Relaxed surfaces of CsHgAlTe3 (C2/c)

Miller indices refer to the conventional cell with roughly a = 12.4 Å, b = 12.4 Å, c = 24.6 Å, beta = 97.3°. A slab's termination, or an adsorbate's site, needn't be the most stable one. Unless it was free, the lattice is the bulk crystal's, which may come from another functional.

A (001) slab (8 Al, 8 Cs, 8 Hg and 24 Te atoms), relaxed in r2SCAN:
48
Lattice="8.7852 0 0 0.0001 8.7852 0 0 0 37.7599" pbc="T T F"
Te 8.761 1.081 8.144
Te 8.76 5.507 8.146
Cs 4.406 1.061 8.775
Cs 4.408 5.527 8.778
Al 8.777 3.293 9.638
Al 8.777 7.687 9.703
Te 2.241 3.293 10.996
Te 6.538 3.293 11.013
Te 2.225 7.688 11.088
Te 6.553 7.688 11.104
Hg 2.136 1.16 12.824
Hg 6.646 1.159 12.838
Hg 2.138 5.428 12.821
Hg 6.645 5.429 12.834
Te 4.387 1.039 14.565
Te 0.003 5.565 14.649
Te 4.387 5.551 14.565
Te 0.004 1.024 14.653
Al 0.002 3.296 15.935
Al 4.388 3.296 15.876
Cs 2.223 7.687 17.085
Cs 6.56 7.688 17.07
Te 6.573 3.294 17.446
Te 2.21 3.295 17.458
Te 4.407 7.685 20.314
Te 8.77 7.685 20.302
Cs 4.42 3.292 20.69
Cs 8.756 3.292 20.675
Al 2.192 7.684 21.825
Al 6.592 7.684 21.883
Te 2.191 1.17 23.107
Te 2.191 5.414 23.111
Te 6.593 1.155 23.195
Te 6.593 5.428 23.195
Hg 0.058 1.034 24.936
Hg 4.334 1.035 24.922
Hg 0.057 5.551 24.939
Hg 4.335 5.551 24.926
Te 4.426 3.292 26.656
Te 8.754 3.292 26.672
Te 4.441 7.687 26.747
Te 8.739 7.686 26.764
Al 2.203 3.292 28.057
Al 2.203 7.686 28.122
Cs 6.573 1.134 28.985
Cs 6.572 5.452 28.982
Te 2.218 1.113 29.616
Te 2.219 5.473 29.614

A (11-1) slab (16 Al, 16 Cs, 16 Hg and 48 Te atoms), relaxed in r2SCAN:
96
Lattice="8.7852 0 0 -2.1942 25.1144 0 0 0 33.8793" pbc="T T F"
Te 3.312 5.623 8.302
Te 7.666 5.632 8.301
Al 1.098 6.663 8.923
Te 5.496 18.966 9.417
Te 1.101 18.888 9.488
Cs 5.485 8.615 9.74
Te 1.101 9.027 10.037
Cs 3.308 0.185 10.518
Cs 7.677 0.169 10.546
Hg -1.156 17.615 10.565
Hg 3.36 17.62 10.567
Hg 3.265 4.891 10.995
Hg 7.718 4.898 10.994
Cs 1.14 12.651 10.985
Te -1.082 22.219 11.153
Te 3.287 22.213 11.156
Te 5.472 12.353 11.295
Al 1.1 20.674 11.42
Al 5.497 20.72 11.389
Te 1.096 3.067 11.529
Te 5.494 3.132 11.511
Te -1.034 15.693 12.49
Te 3.229 15.709 12.502
Al 1.101 8.264 12.57
Te 3.385 7.023 12.831
Te 7.599 7.027 12.832
Al 5.485 14.331 12.856
Te 5.501 19.827 13.839
Te 1.097 19.782 13.868
Al 1.097 2.312 14.02
Al 5.493 2.361 14.014
Cs 5.491 10.013 14.247
Te 1.101 10.321 14.249
Hg -1.133 18.002 14.17
Hg 3.34 18.021 14.18
Te 3.31 0.826 14.416
Te 7.673 0.822 14.427
Hg 3.242 5.786 15.328
Hg 7.739 5.789 15.328
Cs -1.075 22.802 15.287
Cs 3.277 22.788 15.286
Cs 1.095 14.022 15.43
Te 5.488 13.71 15.472
Te 1.097 4.074 15.943
Te 5.492 4.139 15.917
Al 1.1 9.344 16.737
Te -1.032 17.047 16.819
Te 3.229 17.049 16.821
Te 3.362 8.065 17.058
Te 7.623 8.068 17.061
Al 5.491 15.77 17.142
Te 5.494 21.041 17.936
Te 1.099 20.976 17.963
Cs 5.497 11.093 18.45
Te 1.103 11.404 18.407
Cs 3.314 2.327 18.594
Cs 7.666 2.313 18.593
Hg -1.148 19.325 18.551
Hg 3.349 19.328 18.552
Te -1.082 24.292 19.452
Te 3.281 24.288 19.463
Te 5.49 14.794 19.63
Cs 1.1 15.101 19.633
Hg 3.251 7.093 19.699
Hg 7.725 7.113 19.709
Al 1.098 22.753 19.865
Al 5.494 22.802 19.859
Te 1.091 5.287 20.04
Te 5.494 5.332 20.011
Al 1.106 10.783 21.024
Te -1.008 18.088 21.047
Te 3.206 18.091 21.048
Al 5.49 16.85 21.309
Te 3.362 9.405 21.378
Te 7.625 9.422 21.39
Te 1.097 21.982 22.369
Te 5.495 22.047 22.351
Al 1.095 4.394 22.49
Al 5.491 4.44 22.459
Te 1.119 12.761 22.585
Te 3.304 2.901 22.724
Te 7.673 2.895 22.726
Cs 5.451 12.464 22.895
Hg -1.127 20.217 22.885
Hg 3.326 20.223 22.884
Hg 3.231 7.494 23.313
Hg 7.747 7.499 23.314
Cs -1.086 24.945 23.333
Cs 3.283 24.93 23.362
Te 5.491 16.087 23.842
Cs 1.106 16.499 24.139
Te 5.49 6.226 24.391
Te 1.095 6.148 24.463
Al 5.493 18.452 24.957
Te -1.075 19.483 25.578
Te 3.279 19.491 25.578

A (110) slab (16 Al, 16 Cs, 16 Hg and 48 Te atoms), relaxed in r2SCAN:
96
Lattice="8.7852 0 0 -2.1942 24.3332 0 0 0 33.2677" pbc="T T F"
Te 1.097 4.362 8.186
Te 5.5 4.438 8.236
Cs 5.181 10.965 8.594
Te 1.193 11.123 8.84
Hg 3.242 5.886 9.072
Hg 7.748 5.903 9.066
Te -1.104 16.914 9.077
Te 3.284 16.879 9.082
Al 5.491 15.97 9.89
Al 1.094 2.987 10.439
Cs -1.082 22.684 10.374
Cs 3.285 22.671 10.358
Te 3.305 1.477 10.471
Te 7.68 1.46 10.469
Al 5.498 3.028 10.456
Te 7.621 8.146 10.601
Te 3.385 8.071 10.681
Al 1.138 9.505 10.747
Cs 1.065 14.239 10.942
Te 5.521 13.809 11.394
Hg -1.122 18.087 11.609
Hg 3.332 18.1 11.593
Te 1.1 19.911 11.81
Te 5.497 19.987 11.825
Te 1.066 4.298 12.692
Te 5.514 4.324 12.716
Hg 3.261 6.086 12.725
Hg 7.706 6.183 12.658
Cs 5.509 10.298 13.204
Te 1.112 10.614 13.198
Al 5.498 15.032 13.757
Te -1.011 16.306 13.79
Te 3.216 16.299 13.764
Al 1.097 21.086 14.155
Al 5.491 21.142 14.157
Te -1.081 22.677 14.307
Te 3.277 22.673 14.301
Cs 3.314 1.621 14.6
Cs 7.667 1.593 14.633
Te 3.368 7.554 15.136
Te 7.628 7.56 15.125
Al 1.108 8.875 15.195
Cs 1.109 13.643 15.651
Te 5.486 13.298 15.761
Hg 3.353 17.922 16.03
Hg -1.156 17.937 16.058
Te 1.102 19.653 16.329
Te 5.484 19.732 16.352
Te 1.107 3.809 16.916
Te 5.489 3.888 16.939
Hg 3.239 5.619 17.237
Hg 7.748 5.604 17.21
Te 1.105 10.243 17.506
Cs 5.482 9.898 17.617
Al 5.483 14.666 18.073
Te -1.037 15.981 18.143
Te 3.223 15.987 18.132
Cs -1.076 21.948 18.634
Cs 3.277 21.92 18.668
Te 3.314 0.868 18.967
Te 7.672 0.864 18.96
Al 1.1 2.399 19.11
Al 5.494 2.455 19.112
Te 3.375 7.242 19.503
Te 7.602 7.235 19.477
Al 1.093 8.509 19.511
Te 5.479 12.927 20.07
Cs 1.082 13.243 20.064
Hg 3.33 17.455 20.542
Hg -1.115 17.358 20.61
Te 1.077 19.217 20.552
Te 5.525 19.243 20.576
Te 1.094 3.554 21.442
Te 5.492 3.63 21.457
Hg 3.259 5.441 21.675
Hg 7.713 5.454 21.659
Te 1.07 9.732 21.873
Cs 5.526 9.302 22.326
Al 5.453 14.036 22.521
Te 3.206 15.47 22.587
Te -1.03 15.395 22.667
Al 1.093 20.513 22.812
Al 5.497 20.554 22.828
Te -1.089 22.081 22.798
Te 3.286 22.064 22.797
Cs 3.307 0.87 22.909
Cs 7.673 0.857 22.894
Al 1.1 7.571 23.378
Te 7.695 6.627 24.191
Te 3.307 6.662 24.186
Hg -1.157 17.638 24.202
Hg 3.349 17.655 24.196
Te 5.399 12.418 24.428
Cs 1.41 12.576 24.674
Te 1.091 19.103 25.032
Te 5.494 19.179 25.082
